Relaxed structures from a DFT study of a Ge dangling bond (backed by three Ge) near the interface of GeO2 on Ge(111)

They can include metastable forms and reference structures, such as a clean host or a free molecule. Learned potentials proposed many of the starting structures, and made any amorphous part.

A periodic cell (Ge119H3O64, charge -1), relaxed in HSE06:
186
Lattice="12.0419 0 0 -2.007 10.4286 0 0.332 0.7601 27.855" pbc="T T T"
Ge 4.208 0.209 0.797
Ge 6.186 3.69 0.806
Ge 2.097 3.624 0.949
Ge 4.108 7.222 0.874
Ge 11.919 0.301 0.991
Ge -0.011 7.158 0.983
Ge 10.098 3.755 1.14
Ge 8.14 0.24 1.18
Ge 8.175 7.274 1.218
Ge 0.028 9.563 1.493
Ge 4.16 2.527 1.639
Ge 2.091 6.022 1.609
Ge 6.097 6.03 1.627
Ge 0.07 2.578 1.839
Ge 4.089 9.47 1.803
Ge 8.09 2.579 1.862
Ge 10.108 6.035 1.991
Ge 8.085 9.531 2.059
Ge 4.131 2.538 4.129
Ge 2.084 6.024 4.102
Ge 6.104 6.016 4.125
Ge 0.075 9.536 4.059
Ge 4.098 9.503 4.245
Ge 0.093 2.563 4.274
Ge 8.095 2.587 4.298
Ge 10.123 6.024 4.398
Ge 8.111 9.516 4.447
Ge 4.085 4.864 4.949
Ge 2.113 1.39 5.001
Ge 2.052 8.342 4.971
Ge 6.093 1.394 5.057
Ge 10.109 1.439 5.112
Ge 0.125 4.875 5.079
Ge 8.059 4.898 5.109
Ge 6.071 8.301 5.075
Ge 10.162 8.371 5.109
Ge 4.084 4.863 7.418
Ge 2.108 1.391 7.48
Ge 6.105 1.406 7.504
Ge 10.11 1.434 7.541
Ge 0.117 4.863 7.521
Ge 2.07 8.338 7.458
Ge 6.078 8.317 7.525
Ge 8.067 4.894 7.555
Ge 10.137 8.356 7.566
Ge 4.106 0.23 8.291
Ge 12.117 0.263 8.322
Ge 2.119 3.705 8.337
Ge 6.044 3.721 8.333
Ge 10.105 3.76 8.316
Ge 0.093 7.166 8.345
Ge 4.058 7.151 8.306
Ge 6.098 10.653 8.303
Ge 8.088 7.206 8.385
Ge 2.13 10.662 10.74
Ge 2.133 3.717 10.812
Ge 6.038 3.721 10.789
Ge 10.089 3.771 10.754
Ge 0.078 7.144 10.791
Ge 4.081 7.127 10.774
Ge 6.116 10.662 10.752
Ge 10.107 10.703 10.77
Ge 8.069 7.187 10.86
Ge 0.095 9.502 11.428
Ge 0.064 2.623 11.53
Ge 8.067 2.575 11.489
Ge 4.119 9.45 11.521
Ge 8.107 9.526 11.642
Ge 4.086 2.498 11.716
Ge 2.079 6.026 11.703
Ge 6.047 5.998 11.729
Ge 10.087 6.055 11.677
Ge 0.093 9.469 13.82
Ge 8.071 2.751 13.898
Ge 0.055 2.653 13.964
Ge 4.192 9.431 13.957
Ge 9.924 5.983 14.148
Ge 8.131 9.545 14.123
Ge 4.083 2.419 14.239
Ge 6.147 5.857 14.233
Ge 2.039 6.05 14.206
Ge 10.03 1.535 14.624
Ge 1.913 1.283 14.716
Ge 6.268 1.303 14.712
Ge 10.19 8.357 14.753
Ge 2.102 8.476 14.767
Ge -0.042 4.938 14.912
Ge 6.169 8.242 14.854
Ge 3.984 4.748 15.013
Ge 8.09 4.772 15.337
O 6.821 0.764 16.336
O 9.949 2.102 16.324
O 1.289 1.042 16.385
O 10.62 8.572 16.496
O 2.04 9.007 16.495
O 6.451 8.281 16.642
O 3.752 4.336 16.747
O 4.004 7.219 17.297
Ge -1.284 10.1 17.311
Ge 0.212 5.255 17.364
O 1.353 6.569 17.496
O 6.265 5.631 17.733
Ge 2.443 7.861 17.75
Ge 5.655 7.265 17.806
Ge 10.18 1.459 17.902
O 9.146 10.443 17.906
Ge 6.994 1.275 17.969
O 6.334 2.883 18.036
O 1.177 3.969 18.112
Ge 2.909 3.862 18.173
O 10.919 5.818 18.355
O 3.237 2.177 18.499
O 8.611 1.171 18.599
O -0.128 9.992 18.615
O 11.019 2.694 18.801
Ge 6.824 4.364 18.781
O 8.546 4.41 18.946
O 4.087 10.567 18.902
O 8.596 7.227 19.29
Ge 9.552 5.761 19.399
O 5.841 7.823 19.444
O 2.465 8.393 19.402
Ge 2.468 0.962 19.488
O 3.498 4.837 19.517
Ge 3.09 9.862 20.108
Ge 7.369 7.958 20.289
O 1.135 1.528 20.439
Ge 11.78 2.548 20.359
O 6.157 4.374 20.398
O 7.684 9.656 20.382
O 1.736 10.86 20.549
Ge 4.503 4.594 20.904
O 0.274 4.064 20.998
O 9.969 5.617 21.076
O 10.489 1.903 21.343
O 4.016 9.588 21.546
O 0.465 6.742 21.703
Ge 7.908 10.738 21.714
O 7.225 7.131 21.83
O 3.961 3.249 21.878
Ge -0.564 5.313 21.892
O 4.537 6.011 21.913
O 0.229 9.526 22.596
O 9.219 9.988 22.595
O 6.422 10.861 22.602
Ge 5.881 6.643 22.828
Ge 0.814 7.912 22.924
Ge 3.892 9.028 23.185
H 11.22 4.935 23.328
O 2.501 7.984 23.307
O 2.072 1.83 23.398
H 8.597 0.703 23.514
Ge 3.38 2.977 23.485
O 5.253 8.045 23.644
O 6.368 5.43 24.026
Ge 0.036 10.611 23.952
O 2.758 4.447 24.195
O -0.11 7.459 24.34
Ge 9.161 9.802 24.301
O 3.964 10.322 24.363
O 4.631 2.387 24.565
O 8.752 8.145 24.555
O -1.35 10.287 24.928
O 7.973 10.893 24.963
O 1.287 10.335 25.136
Ge 4.787 0.786 25.276
O 9.956 3.114 25.759
Ge 2.915 5.07 25.81
Ge 6.163 5.486 25.77
Ge 0.412 6.776 25.835
O -0.156 5.131 25.921
O 9.208 5.781 25.893
O 2.137 6.622 25.938
Ge 8.479 7.342 26.054
O 4.512 5.532 26.266
O 6.78 7.035 26.296
Ge 10.112 1.487 26.368
Ge 10.333 4.618 26.578
O 6.819 4.284 26.873
O 5.153 0.93 26.957
O 2.357 3.982 27.046
O -0.142 7.797 27.111
O 11.65 1.33 27.178
H 4.42 8.135 27.211
O 8.704 1.012 27.268
O 8.926 8.386 27.355

A periodic cell (Ge238H8O128), relaxed in HSE06:
374
Lattice="10.0349 10.4286 0 -14.0489 10.4286 0 0.332 0.7601 27.855" pbc="T T T"
Ge -9.851 10.629 0.805
Ge 2.191 10.629 0.805
Ge -7.865 14.106 0.822
Ge 4.177 14.106 0.822
Ge -7.939 7.212 0.876
Ge 4.103 7.212 0.876
Ge -0.128 0.289 0.997
Ge 2.094 3.616 0.953
Ge -0.014 7.144 0.99
Ge -2.135 10.717 0.997
Ge 0.087 14.044 0.953
Ge -2.021 17.573 0.99
Ge -1.945 3.743 1.138
Ge -3.952 14.171 1.138
Ge -3.871 7.262 1.222
Ge -5.915 10.656 1.184
Ge 6.127 10.656 1.184
Ge -5.878 17.69 1.222
Ge -12.014 9.55 1.491
Ge 0.028 9.55 1.491
Ge -5.943 6.023 1.628
Ge 2.095 6.015 1.609
Ge -9.889 12.948 1.642
Ge 2.153 12.948 1.642
Ge 0.088 16.443 1.609
Ge -7.95 16.451 1.628
Ge 0.073 2.569 1.838
Ge -7.953 9.462 1.804
Ge 4.089 9.462 1.804
Ge -1.934 12.997 1.838
Ge -5.95 12.997 1.866
Ge 6.092 12.997 1.866
Ge -1.931 6.024 1.994
Ge -3.938 16.452 1.994
Ge -3.956 9.521 2.062
Ge 8.086 9.521 2.062
Ge -5.939 6.012 4.125
Ge 2.083 6.018 4.102
Ge -11.967 9.527 4.059
Ge 0.074 9.527 4.059
Ge -9.921 12.962 4.132
Ge 2.121 12.962 4.132
Ge -7.946 16.44 4.125
Ge 0.076 16.446 4.102
Ge -7.944 9.498 4.246
Ge 4.098 9.498 4.246
Ge 0.093 2.556 4.272
Ge -5.951 13.008 4.3
Ge -1.914 12.985 4.272
Ge 6.091 13.008 4.3
Ge -1.92 6.017 4.399
Ge -3.931 9.509 4.449
Ge 8.111 9.509 4.449
Ge -3.927 16.445 4.399
Ge 4.091 4.863 4.947
Ge 2.084 15.292 4.947
Ge -9.982 8.338 4.968
Ge 2.06 8.338 4.968
Ge -11.931 11.814 4.998
Ge 0.111 11.814 4.998
Ge -3.977 4.893 5.105
Ge 0.13 4.87 5.073
Ge -5.964 8.298 5.072
Ge 6.078 8.298 5.072
Ge -1.874 8.366 5.103
Ge -7.949 11.821 5.053
Ge 4.092 11.821 5.053
Ge -3.932 11.862 5.107
Ge 8.11 11.862 5.107
Ge -5.984 15.322 5.105
Ge -1.877 15.299 5.073
Ge -3.881 18.795 5.103
Ge 4.084 4.861 7.415
Ge 2.077 15.29 7.415
Ge 0.121 4.861 7.513
Ge -9.97 8.336 7.455
Ge -5.963 8.313 7.521
Ge 2.072 8.336 7.455
Ge 6.079 8.313 7.521
Ge -11.94 11.817 7.476
Ge -7.943 11.832 7.499
Ge 0.101 11.817 7.476
Ge 4.099 11.832 7.499
Ge -3.933 11.856 7.535
Ge 8.109 11.856 7.535
Ge -1.886 15.289 7.513
Ge -3.973 4.891 7.551
Ge -1.903 8.353 7.561
Ge -5.98 15.319 7.551
Ge -3.91 18.782 7.561
Ge 0.084 0.261 8.318
Ge 2.126 3.706 8.33
Ge -1.928 3.758 8.3
Ge -7.976 7.152 8.302
Ge 0.101 7.167 8.333
Ge 4.066 7.152 8.302
Ge -9.935 10.66 8.283
Ge -5.933 10.651 8.287
Ge -1.923 10.69 8.318
Ge 2.107 10.66 8.283
Ge 6.109 10.651 8.287
Ge 0.119 14.134 8.33
Ge -7.997 14.15 8.325
Ge -3.935 14.187 8.3
Ge 4.045 14.15 8.325
Ge -1.906 17.595 8.333
Ge -3.945 7.205 8.376
Ge -5.952 17.633 8.376
Ge -1.94 3.769 10.734
Ge -9.911 10.664 10.732
Ge -5.92 10.654 10.731
Ge 2.131 10.664 10.732
Ge 6.121 10.654 10.731
Ge -3.947 14.197 10.734
Ge 2.135 3.72 10.806
Ge -7.966 7.138 10.769
Ge 4.076 7.138 10.769
Ge 0.097 7.153 10.776
Ge -1.929 10.7 10.765
Ge 10.113 10.7 10.765
Ge -8.018 14.145 10.783
Ge 0.128 14.148 10.806
Ge 4.024 14.145 10.783
Ge -1.91 17.581 10.776
Ge -3.968 7.199 10.853
Ge -5.975 17.627 10.853
Ge -11.936 9.507 11.428
Ge 0.106 9.507 11.428
Ge -5.968 13.002 11.438
Ge 6.074 13.002 11.438
Ge 0.076 2.622 11.522
Ge -7.912 9.463 11.514
Ge 4.13 9.463 11.514
Ge -1.931 13.051 11.522
Ge -1.933 6.063 11.631
Ge -3.923 9.537 11.644
Ge 8.119 9.537 11.644
Ge -3.94 16.491 11.631
Ge -5.988 6.007 11.698
Ge 2.09 6.03 11.703
Ge -9.959 12.927 11.714
Ge 2.083 12.927 11.714
Ge -7.995 16.435 11.698
Ge 0.083 16.458 11.703
Ge -11.94 9.482 13.821
Ge 0.102 9.482 13.821
Ge -5.974 13.03 13.84
Ge 6.067 13.03 13.84
Ge -7.867 9.44 13.948
Ge 4.175 9.44 13.948
Ge 0.072 2.656 13.952
Ge -1.935 13.085 13.952
Ge -1.978 6.046 14.092
Ge -3.915 9.551 14.129
Ge 8.127 9.551 14.129
Ge -3.985 16.474 14.092
Ge -6.023 5.94 14.206
Ge 2.032 6.071 14.207
Ge -9.976 12.857 14.238
Ge 2.066 12.857 14.238
Ge -8.03 16.369 14.206
Ge 0.025 16.5 14.207
Ge -12.128 11.718 14.733
Ge -7.815 11.722 14.748
Ge -0.086 11.718 14.733
Ge 4.227 11.722 14.748
Ge -3.97 11.963 14.664
Ge 8.071 11.963 14.664
Ge -3.952 4.822 14.813
Ge -1.843 8.401 14.768
Ge -9.935 8.491 14.784
Ge 2.107 8.491 14.784
Ge -5.959 15.251 14.813
Ge -3.85 18.83 14.768
Ge -5.882 8.297 14.891
Ge 6.16 8.297 14.891
Ge 3.947 4.74 15.034
Ge -0.001 4.914 14.952
Ge 1.94 15.168 15.034
Ge -2.008 15.342 14.952
H -3.801 4.655 16.32
O -7.19 11.215 16.345
O 4.852 11.215 16.345
O -4.113 12.563 16.34
O 7.929 12.563 16.34
H -5.808 15.083 16.32
O -12.776 11.486 16.389
O -0.734 11.486 16.389
O -1.419 8.591 16.506
O -9.939 9.051 16.499
O 2.103 9.051 16.499
O -3.426 19.019 16.506
O -5.613 8.288 16.668
O 6.429 8.288 16.668
O 3.739 4.328 16.758
O 1.732 14.757 16.758
O -8.053 7.185 17.313
O 3.989 7.185 17.313
Ge -1.292 10.118 17.33
Ge -3.299 20.546 17.33
Ge 0.217 5.289 17.392
O 1.294 6.658 17.423
Ge -1.79 15.717 17.392
O -0.713 17.087 17.423
O -5.77 5.619 17.702
O -7.777 16.048 17.702
Ge -6.399 7.244 17.823
Ge 5.643 7.244 17.823
Ge -9.594 7.882 17.755
Ge 2.448 7.882 17.755
O -2.914 10.458 17.892
O 9.127 10.458 17.892
Ge -3.87 11.915 17.923
Ge 8.172 11.915 17.923
Ge -7.056 11.707 17.993
Ge 4.986 11.707 17.993
O -7.73 13.311 18.046
O 4.312 13.311 18.046
Ge 2.919 3.87 18.207
O 1.192 4.038 18.163
Ge 0.912 14.298 18.207
O -0.815 14.467 18.163
O -1.151 5.838 18.33
O -3.158 16.266 18.33
O -10.836 12.607 18.506
O 1.206 12.607 18.506
O -12.172 10.001 18.624
O -0.131 10.001 18.624
O -5.438 11.629 18.621
O 6.604 11.629 18.621
O -0.995 2.706 18.81
O -3.002 13.135 18.81
Ge -7.235 14.796 18.786
Ge 4.807 14.796 18.786
O -3.499 4.419 18.895
O -7.957 10.547 18.893
O 4.085 10.547 18.893
O -5.506 14.847 18.895
O -3.458 7.224 19.304
O -5.465 17.652 19.304
Ge -2.5 5.76 19.403
O -9.583 8.395 19.41
O 2.459 8.395 19.41
Ge -4.507 16.189 19.403
O 3.541 4.846 19.526
O -6.213 7.786 19.461
O 5.829 7.786 19.461
Ge -11.584 11.392 19.514
Ge 0.458 11.392 19.514
O 1.534 15.274 19.526
Ge -8.946 9.86 20.123
Ge 3.096 9.86 20.123
Ge -4.685 7.95 20.31
Ge 7.356 7.95 20.31
Ge -0.266 2.546 20.388
O -4.392 9.653 20.384
O 7.65 9.653 20.384
Ge -2.273 12.974 20.388
O -7.872 14.818 20.41
O 4.17 14.818 20.41
O 1.129 1.52 20.459
O -0.878 11.949 20.459
O -10.295 10.867 20.556
O 1.747 10.867 20.556
Ge -9.525 15.027 20.934
Ge 2.516 15.027 20.934
O 0.274 4.057 21.033
O -1.733 14.485 21.033
O -2.082 5.58 21.069
O -4.089 16.009 21.069
O -3.584 12.321 21.334
O 8.458 12.321 21.334
O -8.016 9.58 21.552
O 4.026 9.58 21.552
O 0.441 6.744 21.707
Ge -4.157 10.731 21.723
Ge 7.885 10.731 21.723
O -1.566 17.172 21.707
Ge -0.577 5.311 21.911
O 4.546 6.015 21.934
O -4.814 7.131 21.852
O -10.073 13.675 21.888
O 1.969 13.675 21.888
Ge -2.584 15.74 21.911
O 2.539 16.443 21.934
O -6.821 17.56 21.852
O 0.227 9.526 22.597
O -2.845 9.976 22.593
O 9.197 9.976 22.593
O -5.641 10.868 22.61
O 6.401 10.868 22.61
O -1.78 19.954 22.597
Ge -6.155 6.646 22.858
Ge 5.887 6.646 22.858
Ge 0.808 7.912 22.928
Ge -1.199 18.34 22.928
Ge -8.153 9.025 23.196
Ge 3.889 9.025 23.196
H -0.852 4.946 23.347
O -9.543 7.977 23.294
O 2.499 7.977 23.294
H -2.859 15.375 23.347
O -11.97 12.257 23.392
O 0.072 12.257 23.392
H -5.471 11.129 23.523
H 6.571 11.129 23.523
Ge -10.664 13.403 23.496
Ge 1.378 13.403 23.496
O -6.789 8.049 23.664
O 5.253 8.049 23.664
O -5.67 5.427 24.047
Ge -12.009 10.611 23.953
Ge 0.033 10.611 23.953
O -7.677 15.856 24.047
O 2.764 4.447 24.2
O 0.757 14.876 24.2
O -0.108 7.46 24.348
Ge -2.889 9.793 24.302
O -2.115 17.889 24.348
Ge -4.896 20.222 24.302
O -8.087 10.321 24.368
O 3.955 10.321 24.368
O -3.288 8.134 24.561
O -9.419 12.813 24.581
O 2.623 12.813 24.581
O -5.295 18.563 24.561
O -1.359 10.292 24.921
O -3.366 20.72 24.921
O -4.079 10.879 24.97
O 7.963 10.879 24.97
O -10.763 10.332 25.141
O 1.279 10.332 25.141
Ge -9.269 11.209 25.286
Ge 2.773 11.209 25.286
O -2.08 3.101 25.761
Ge 2.916 5.065 25.818
Ge -5.877 5.477 25.791
Ge 0.413 6.77 25.84
O -4.087 13.53 25.761
Ge 0.909 15.494 25.818
Ge -7.884 15.906 25.791
Ge -1.593 17.198 25.84
O -0.156 5.124 25.919
O -2.838 5.768 25.899
O 2.14 6.618 25.944
O -2.163 15.553 25.919
O -4.845 16.197 25.899
O 0.133 17.046 25.944
Ge -3.561 7.333 26.062
Ge -5.568 17.762 26.062
O 4.513 5.52 26.285
O -5.259 7.026 26.317
O 2.506 15.948 26.285
O -7.266 17.454 26.317
Ge -3.939 11.904 26.372
Ge 8.103 11.904 26.372
Ge -1.707 4.607 26.576
Ge -3.714 15.036 26.576
O -7.228 14.702 26.893
O 4.814 14.702 26.893
O -8.902 11.345 26.968
O 3.14 11.345 26.968
O 2.35 3.977 27.052
O -0.145 7.782 27.12
O 0.343 14.406 27.052
O -2.152 18.211 27.12
O -0.396 1.311 27.184
H -7.623 8.123 27.214
H 4.419 8.123 27.214
O -2.403 11.74 27.184
O -5.349 11.436 27.274
O 6.692 11.436 27.274
O -3.11 8.374 27.364
O -5.117 18.803 27.364

A periodic cell (Ge238H7O128, charge +1), relaxed in HSE06:
373
Lattice="10.0349 10.4286 0 -14.0489 10.4286 0 0.332 0.7601 27.855" pbc="T T T"
Ge -9.852 10.627 0.804
Ge 2.192 10.626 0.805
Ge -7.862 14.107 0.824
Ge 4.179 14.106 0.827
Ge 2.097 3.615 0.942
Ge -7.938 7.211 0.878
Ge 4.105 7.212 0.876
Ge -0.131 0.288 0.995
Ge -0.012 7.142 0.988
Ge -2.135 10.718 1
Ge 0.088 14.045 0.954
Ge -2.019 17.573 0.992
Ge -1.945 3.742 1.135
Ge -3.95 14.171 1.139
Ge -3.868 7.262 1.222
Ge -5.914 10.656 1.186
Ge 6.126 10.656 1.184
Ge -5.875 17.691 1.226
Ge 0.028 9.548 1.487
Ge -12.016 9.55 1.489
Ge -5.941 6.024 1.628
Ge 2.098 6.013 1.604
Ge -9.888 12.948 1.638
Ge 2.154 12.947 1.639
Ge 0.089 16.443 1.61
Ge -7.948 16.453 1.627
Ge 0.075 2.57 1.829
Ge -7.953 9.462 1.805
Ge 4.09 9.461 1.806
Ge -1.932 12.998 1.838
Ge -5.947 12.997 1.867
Ge 6.095 12.996 1.866
Ge -1.929 6.022 1.993
Ge -3.936 16.451 1.995
Ge -3.956 9.521 2.063
Ge 8.085 9.522 2.063
Ge -5.94 6.012 4.126
Ge 2.082 6.017 4.098
Ge -11.969 9.528 4.057
Ge 0.073 9.527 4.057
Ge -9.922 12.962 4.128
Ge 2.12 12.961 4.129
Ge -7.947 16.441 4.124
Ge 0.075 16.446 4.104
Ge -7.946 9.497 4.248
Ge 4.097 9.499 4.247
Ge 0.093 2.557 4.265
Ge -5.951 13.007 4.3
Ge -1.914 12.984 4.273
Ge 6.091 13.008 4.299
Ge -1.92 6.017 4.398
Ge -3.932 9.508 4.45
Ge 8.11 9.511 4.45
Ge -3.927 16.445 4.4
Ge 4.09 4.863 4.943
Ge 2.083 15.291 4.945
Ge -9.986 8.338 4.969
Ge 2.06 8.337 4.965
Ge -11.932 11.815 4.993
Ge -7.951 11.821 5.05
Ge 0.111 11.813 4.996
Ge -3.977 4.894 5.104
Ge 0.13 4.87 5.069
Ge -5.965 8.299 5.075
Ge 6.077 8.298 5.072
Ge -1.874 8.366 5.102
Ge 4.092 11.822 5.05
Ge -3.932 11.862 5.106
Ge 8.111 11.865 5.104
Ge -5.985 15.322 5.102
Ge -1.879 15.299 5.074
Ge -3.882 18.795 5.099
Ge 4.079 4.862 7.413
Ge 2.075 15.289 7.413
Ge 0.118 4.862 7.511
Ge -9.973 8.334 7.459
Ge -5.967 8.311 7.525
Ge 2.066 8.337 7.453
Ge 6.075 8.317 7.52
Ge -11.943 11.819 7.472
Ge -7.947 11.829 7.497
Ge 0.099 11.816 7.474
Ge 4.096 11.834 7.495
Ge -3.933 11.853 7.535
Ge 8.107 11.86 7.532
Ge -5.983 15.319 7.549
Ge -1.887 15.289 7.516
Ge -3.976 4.893 7.55
Ge -1.905 8.352 7.56
Ge -3.911 18.785 7.558
Ge 0.082 0.265 8.313
Ge 2.123 3.706 8.328
Ge -1.93 3.761 8.298
Ge -7.98 7.149 8.302
Ge 0.098 7.166 8.334
Ge 4.063 7.153 8.296
Ge -9.941 10.659 8.282
Ge -5.936 10.655 8.285
Ge -1.924 10.688 8.317
Ge 2.105 10.661 8.281
Ge 6.106 10.655 8.281
Ge -8 14.149 8.316
Ge 0.118 14.133 8.329
Ge -3.939 14.185 8.294
Ge 4.043 14.151 8.324
Ge -1.915 17.593 8.337
Ge -3.947 7.206 8.378
Ge -5.952 17.635 8.366
Ge -1.944 3.772 10.732
Ge -5.923 10.637 10.734
Ge -9.915 10.66 10.73
Ge 2.124 10.667 10.728
Ge 6.115 10.662 10.725
Ge -3.944 14.189 10.735
Ge 2.128 3.721 10.804
Ge -7.97 7.132 10.768
Ge 0.091 7.152 10.778
Ge 4.053 7.151 10.767
Ge -1.932 10.695 10.765
Ge 10.112 10.707 10.759
Ge -8.033 14.139 10.779
Ge 0.128 14.148 10.804
Ge 4.02 14.147 10.781
Ge -5.977 17.642 10.845
Ge -1.905 17.584 10.787
Ge -3.973 7.198 10.856
Ge -11.944 9.51 11.434
Ge 0.105 9.506 11.432
Ge -5.976 13.002 11.414
Ge 6.07 13.007 11.439
Ge 0.07 2.626 11.524
Ge -7.92 9.457 11.513
Ge 4.125 9.474 11.515
Ge -1.928 13.045 11.521
Ge -1.938 6.064 11.636
Ge 8.115 9.551 11.633
Ge -3.956 16.483 11.622
Ge -5.992 6.006 11.702
Ge 2.08 6.025 11.712
Ge -3.922 9.535 11.653
Ge -9.971 12.923 11.715
Ge 2.081 12.928 11.715
Ge -7.994 16.438 11.662
Ge 0.082 16.453 11.712
Ge -11.94 9.486 13.827
Ge 0.093 9.481 13.823
Ge 6.057 13.039 13.84
Ge -7.872 9.421 13.944
Ge 4.15 9.46 13.948
Ge -5.991 12.959 13.852
Ge -1.929 13.079 13.949
Ge 0.062 2.667 13.953
Ge -1.993 6.05 14.096
Ge -3.924 9.551 14.139
Ge 8.12 9.574 14.112
Ge -3.939 16.503 14.135
Ge -6.031 5.942 14.208
Ge 2.003 6.078 14.217
Ge -9.995 12.847 14.239
Ge 2.059 12.866 14.237
Ge -8.135 16.426 14.207
Ge 0.018 16.5 14.215
Ge -6.02 15.298 14.43
Ge -12.149 11.719 14.744
Ge -0.081 11.715 14.743
Ge -3.951 11.965 14.692
Ge 8.061 11.981 14.67
Ge -3.963 4.826 14.822
Ge -1.85 8.403 14.778
Ge -9.941 8.489 14.793
Ge 2.096 8.494 14.795
Ge -7.859 11.691 14.775
Ge 4.217 11.738 14.756
Ge -3.866 18.868 14.784
Ge -5.887 8.294 14.904
Ge 6.149 8.355 14.891
Ge -0.024 4.917 14.969
Ge 1.936 15.172 15.043
Ge -1.991 15.312 14.99
Ge 3.891 4.715 15.054
H -3.81 4.654 16.328
O -7.186 11.177 16.347
O 4.85 11.227 16.346
O 7.924 12.565 16.348
O -12.785 11.492 16.401
O -0.74 11.489 16.393
O -4.136 12.594 16.352
O -1.421 8.592 16.512
O 2.096 9.037 16.511
O -9.921 9.064 16.5
O -3.438 19.033 16.515
O -5.609 8.283 16.676
O 6.442 8.33 16.659
O 3.749 4.318 16.779
O 1.73 14.748 16.76
O -8.045 7.184 17.314
O 4.019 7.19 17.285
Ge -1.3 10.12 17.336
Ge 0.216 5.283 17.409
O 1.35 6.609 17.404
Ge -1.766 15.726 17.423
O -0.704 17.106 17.388
Ge -3.306 20.556 17.352
O -7.705 16.068 17.585
O -5.77 5.613 17.713
Ge -6.393 7.238 17.834
Ge 5.674 7.247 17.791
Ge -9.581 7.891 17.756
Ge 2.47 7.862 17.754
O -2.931 10.469 17.866
O 9.121 10.465 17.907
Ge -3.872 11.933 17.934
Ge 8.162 11.921 17.934
O -7.693 13.333 17.946
Ge -7.053 11.713 17.988
Ge 4.977 11.706 18.002
O 4.306 13.31 18.068
Ge 2.91 3.863 18.225
O 1.183 4.013 18.159
Ge 0.935 14.288 18.223
O -0.791 14.485 18.198
O -1.125 5.866 18.362
O -3.126 16.295 18.351
O -10.83 12.606 18.532
O 1.206 12.592 18.505
O -12.169 10.002 18.631
O -0.146 9.998 18.633
O -5.44 11.639 18.628
O 6.595 11.631 18.627
Ge -7.211 14.815 18.702
O -1.005 2.715 18.815
O -2.985 13.142 18.814
Ge 4.82 14.794 18.798
O -5.481 14.868 18.803
O -3.483 4.425 18.877
O 4.081 10.526 18.88
O -7.984 10.604 18.913
O -3.461 7.222 19.309
O -5.439 17.659 19.313
Ge -2.494 5.765 19.413
O 5.851 7.728 19.446
O -9.57 8.405 19.408
O 2.473 8.37 19.408
Ge -4.496 16.186 19.396
O 3.528 4.855 19.53
O -6.21 7.794 19.467
Ge -11.587 11.389 19.535
Ge 0.459 11.383 19.522
O 1.575 15.26 19.53
Ge 3.1 9.841 20.121
Ge -8.946 9.869 20.137
Ge -4.683 7.955 20.319
O -7.857 14.845 20.32
Ge -6.682 18.369 20.313
Ge -0.279 2.544 20.395
O 7.615 9.65 20.377
O -4.382 9.657 20.385
Ge -2.265 12.976 20.401
O 4.202 14.821 20.428
O 1.113 1.514 20.461
O -0.872 11.95 20.468
O 1.75 10.847 20.553
O -10.306 10.856 20.58
Ge -9.494 15.036 20.908
Ge 2.544 15.016 20.95
O 0.267 4.055 21.033
O -2.089 5.574 21.081
O -1.725 14.484 21.053
O -4.107 15.949 21.061
O -3.587 12.322 21.328
O 8.441 12.316 21.329
O 4.036 9.564 21.544
O -8.006 9.58 21.554
O 0.436 6.742 21.707
Ge -4.153 10.731 21.728
Ge 7.861 10.726 21.718
O -1.607 17.179 21.704
Ge -0.579 5.31 21.919
O 4.581 6.017 21.914
O -4.812 7.143 21.863
O -10.003 13.679 21.878
O 1.991 13.662 21.896
Ge -2.6 15.732 21.92
O 2.551 16.437 21.94
O -6.801 17.559 21.858
O 0.231 9.523 22.601
O -2.837 9.983 22.598
O 9.172 9.963 22.58
O -5.638 10.865 22.613
O 6.38 10.872 22.606
O -1.801 19.956 22.59
Ge -6.15 6.647 22.868
Ge 5.905 6.646 22.862
Ge 0.811 7.908 22.93
Ge -1.218 18.344 22.924
Ge -8.161 9.017 23.197
Ge 3.893 9.018 23.193
O -9.557 7.976 23.268
O 2.505 7.968 23.284
H -0.846 4.937 23.354
O -11.931 12.271 23.353
O 0.082 12.252 23.394
H -2.881 15.376 23.356
H -5.47 11.122 23.528
H 6.552 11.135 23.519
Ge -10.622 13.412 23.48
Ge 1.389 13.397 23.503
O -6.801 8.041 23.674
O 5.26 8.046 23.664
Ge -12.005 10.633 23.933
Ge 0.038 10.607 23.958
O -7.666 15.854 24.05
O -5.663 5.428 24.055
O 2.8 4.453 24.185
O 0.769 14.873 24.2
O -0.104 7.454 24.349
Ge -2.886 9.796 24.307
Ge -4.896 20.233 24.293
O -8.091 10.31 24.371
O 3.956 10.315 24.362
O -2.119 17.894 24.353
O -3.291 8.138 24.563
O -9.395 12.815 24.58
O 2.63 12.808 24.593
O -5.265 18.569 24.567
O -1.355 10.291 24.926
O -3.374 20.774 24.893
O -4.076 10.881 24.973
O 7.954 10.875 24.967
O -10.768 10.344 25.128
O 1.284 10.325 25.146
Ge -9.268 11.209 25.284
Ge 2.779 11.201 25.289
O -2.083 3.099 25.761
Ge 2.934 5.064 25.808
Ge -5.872 5.477 25.798
Ge 0.42 6.761 25.839
O -4.084 13.532 25.763
Ge 0.915 15.494 25.818
Ge -7.87 15.912 25.794
Ge -1.588 17.2 25.839
O -0.152 5.116 25.919
O -2.834 5.771 25.895
O 2.146 6.611 25.937
O -2.157 15.555 25.921
O -4.84 16.2 25.903
O 0.139 17.048 25.935
Ge -3.558 7.334 26.063
Ge -5.554 17.769 26.064
O 4.526 5.527 26.288
O -5.255 7.026 26.326
O 2.511 15.944 26.293
O -7.254 17.463 26.313
Ge -3.938 11.906 26.374
Ge 8.098 11.901 26.369
Ge -1.707 4.606 26.571
Ge -3.709 15.038 26.576
O -7.217 14.707 26.898
O 4.821 14.702 26.9
O 2.365 3.975 27.041
O -8.907 11.338 26.969
O 3.148 11.331 26.972
O -0.138 7.774 27.119
O 0.341 14.41 27.053
O -2.144 18.212 27.122
O -0.401 1.306 27.184
H -7.625 8.122 27.216
H 4.423 8.125 27.214
O -2.402 11.742 27.189
O -5.349 11.439 27.277
O 6.69 11.434 27.275
O -3.104 8.373 27.367
O -5.107 18.805 27.372
